Relaxed structures: In0.8125Al0.1875As0.1875P0.8125/In0.875Ga0.125As0.9375P0.0625 on InP(001)

Each layer is strained to the substrate's lattice, and an alloy is one quasirandom cell.

A superlattice of the two layers (Al4As27Ga3In41P21), relaxed in r2SCAN:
96
Lattice="8.3226 0 0 0 8.3226 0 0 0 35.8445" pbc="T T T"
In 4.229 4.187 0.645
In 8.249 4.191 0.701
Al 4.24 8.302 0.686
In 8.262 8.301 0.725
As 2.207 8.298 2.084
P 6.121 8.318 2.141
As 2.103 4.184 2.154
P 6.213 4.168 2.205
In 6.178 2.075 3.638
In 2.147 2.063 3.677
In 6.176 6.25 3.652
In 2.147 6.26 3.719
P 8.312 2.081 5.029
P 8.305 6.241 5.047
P 4.177 2.089 5.246
P 4.184 6.234 5.265
Al 4.207 0.003 6.48
In 8.274 0.004 6.474
Al 4.167 4.158 6.528
In 8.32 4.157 6.513
As 2.18 0.001 7.851
P 6.133 0.002 7.854
P 2.196 4.16 7.881
P 6.128 4.159 7.876
In 6.18 2.069 9.339
In 6.179 6.253 9.339
In 2.137 2.102 9.393
In 2.136 6.22 9.393
P 8.302 2.089 10.746
P 8.302 6.232 10.752
P 4.18 1.987 10.922
P 4.179 6.334 10.927
In 8.282 0.003 12.21
In 8.273 4.157 12.229
Al 4.206 0.003 12.258
In 4.197 4.157 12.287
P 6.151 0.003 13.637
As 2.167 0.012 13.652
As 2.057 4.147 13.774
P 6.253 4.155 13.753
In 6.231 2.052 15.176
In 6.229 6.268 15.158
In 2.082 2.041 15.308
In 2.083 6.279 15.261
P 4.21 2.062 16.723
P 8.267 2.054 16.716
P 4.19 6.253 16.677
P 8.284 6.264 16.669
In 4.197 4.177 18.144
In 8.276 4.18 18.151
In 4.235 8.297 18.188
In 8.239 8.297 18.192
As 2.079 8.322 19.64
As 2.088 4.163 19.664
As 6.223 4.264 19.792
P 6.235 8.222 19.768
In 6.222 2.026 21.19
In 2.105 2.064 21.21
In 2.102 6.259 21.213
Ga 6.225 6.308 21.193
As 8.223 6.254 22.627
As 8.32 2.081 22.717
As 4.262 6.345 22.717
As 4.169 1.983 22.806
In 4.182 4.185 24.227
In 8.301 4.19 24.228
Ga 4.182 8.307 24.231
In 8.312 8.305 24.239
As 6.146 0 25.711
As 2.184 8.309 25.685
As 2.08 4.168 25.779
As 6.242 4.161 25.807
In 2.101 2.049 27.325
In 6.225 2.056 27.326
In 2.1 6.268 27.318
In 6.224 6.266 27.318
As 4.176 2.066 28.927
As 8.311 2.057 28.895
As 4.165 6.25 28.897
As 8.32 6.261 28.865
In 8.304 4.177 30.446
In 4.181 4.176 30.459
In 4.221 8.3 30.494
In 8.264 8.301 30.481
As 2.078 0 31.968
As 2.086 4.161 32.001
P 6.247 8.223 32.042
As 6.237 4.261 32.069
In 6.232 2.024 33.471
In 2.104 2.062 33.545
In 2.102 6.263 33.546
Ga 6.235 6.308 33.472
As 8.206 6.257 34.942
As 8.303 2.076 35.04
As 4.292 6.357 35.003
As 4.196 1.97 35.101
